Relaxed structures from a DFT study of the gas-phase silylation AlH(CH3)2 + Si2H6 → Al(SiH3)(CH3)2 + SiH4

They can include metastable forms and fragments. Learned potentials proposed many of the starting structures.

A free molecule (1 Al, 2 C, 9 H and 1 Si atoms, singlet), relaxed in ωB97X-D3(BJ):
13
pbc="F F F"
Al -0.133 -0.064 0.13
C -1.415 -1.453 -0.363
H -2.421 -1.011 -0.482
H -1.507 -2.211 0.435
H -1.172 -1.975 -1.302
C -0.211 0.79 1.884
H -0.162 1.89 1.803
H -1.113 0.529 2.46
H 0.665 0.493 2.489
Si 1.581 0.634 -1.474
H 0.972 1.393 -2.609
H 2.629 1.517 -0.884
H 2.287 -0.532 -2.086
